Relaxed crystal structures

ZrMoN2 (P-6m2), relaxed in r2SCAN:
{"group": "P-6m2", "cell": {"a": 2.958, "c": 5.872}, "sites": [["Mo", "1a", 0, 0, 0], ["Zr", "1b", 0, 0, 0.5], ["N", "2h", "1/3", "2/3", 0.223]]}
